Relaxed structures: GaP/In0.3125Ga0.6875P on In0.3125Ga0.6875P(001)

Each layer is strained to the substrate's lattice, and an alloy is one quasirandom cell.

Bulk GaP, strained in its (001) plane (GaP), relaxed in r2SCAN+rVV10:
{"group": "I-4m2", "cell": {"a": 3.943, "c": 5.306}, "sites": [["Ga", "2d", 0, 0.5, 0.75], ["P", "2b", 0, 0, 0.5]]}

A superlattice of the two layers (39 Ga, 9 In and 48 P atoms), relaxed in r2SCAN:
96
Lattice="7.8857 0 0 0 7.8857 0 0 0 32.6561" pbc="T T T"
Ga 0.026 7.871 0.638
Ga 0.027 3.957 0.68
Ga 3.922 3.957 0.695
Ga 3.922 7.87 0.681
P 5.92 3.944 1.979
P 1.97 3.961 2.029
P 1.964 7.867 2.009
P 5.926 7.884 1.961
Ga 1.969 1.968 3.315
Ga 5.92 1.968 3.297
Ga 1.969 5.918 3.346
Ga 5.92 5.917 3.301
P 3.949 1.969 4.626
P 7.883 1.97 4.631
P 3.954 5.917 4.638
P 7.877 5.915 4.643
Ga 3.948 0.002 5.954
Ga 7.882 0.002 5.954
Ga 3.948 3.94 5.954
Ga 7.882 3.94 5.954
P 1.971 0 7.268
P 5.916 0.002 7.274
P 1.969 3.943 7.273
P 5.917 3.941 7.279
Ga 1.967 1.968 8.592
Ga 5.917 1.968 8.593
Ga 1.968 5.918 8.593
Ga 5.917 5.918 8.594
P 3.944 1.968 9.902
P 7.882 1.962 9.92
P 3.943 5.918 9.906
P 7.884 5.924 9.925
Ga 3.945 0.004 11.227
Ga 3.945 3.94 11.212
Ga 7.88 3.94 11.226
Ga 7.881 0.004 11.268
P 1.976 3.936 12.522
P 5.906 3.941 12.543
P 1.994 0.009 12.566
P 5.887 0.003 12.585
Ga 1.989 5.894 13.843
Ga 1.991 1.994 13.879
Ga 5.889 1.993 13.896
Ga 5.888 5.894 13.886
P 0.019 5.911 15.12
P 0.004 1.975 15.154
P 3.913 5.821 15.219
P 3.932 2.071 15.254
In 0.027 3.958 16.682
Ga 3.912 3.965 16.683
In 0.034 7.869 16.674
In 3.911 7.874 16.679
P 5.817 4.033 18.064
P 2.062 3.941 18.182
P 5.917 7.793 18.154
P 1.972 0.006 18.274
In 5.901 1.992 19.531
Ga 1.987 5.899 19.546
Ga 5.896 5.893 19.498
Ga 1.991 1.99 19.566
P 7.861 5.896 20.842
P 3.966 5.911 20.865
P 0.087 1.982 20.96
P 3.86 1.972 20.984
Ga 3.947 3.976 22.231
Ga 7.881 3.974 22.229
Ga 3.946 7.85 22.231
Ga 7.88 7.849 22.229
P 1.972 4.046 23.507
P 1.982 7.779 23.528
P 5.897 0 23.592
P 5.911 3.943 23.569
In 1.99 1.983 24.934
Ga 5.893 1.989 24.934
Ga 1.987 5.897 24.917
Ga 5.898 5.899 24.92
P 0.012 5.912 26.188
P 7.784 1.967 26.309
P 3.929 5.826 26.276
P 4.04 2.068 26.397
In 0.006 3.982 27.784
Ga 3.947 3.987 27.774
In 0.007 7.841 27.787
In 3.944 7.85 27.78
P 2.073 3.947 29.244
P 5.818 4.066 29.196
P 1.979 0.003 29.346
P 5.916 7.765 29.3
Ga 1.999 1.996 30.628
In 5.9 1.999 30.621
Ga 1.996 5.895 30.625
Ga 5.895 5.889 30.668
P 0.101 1.994 32.024
P 0.014 5.888 31.957
P 3.934 5.907 32
P 3.852 1.977 32.068
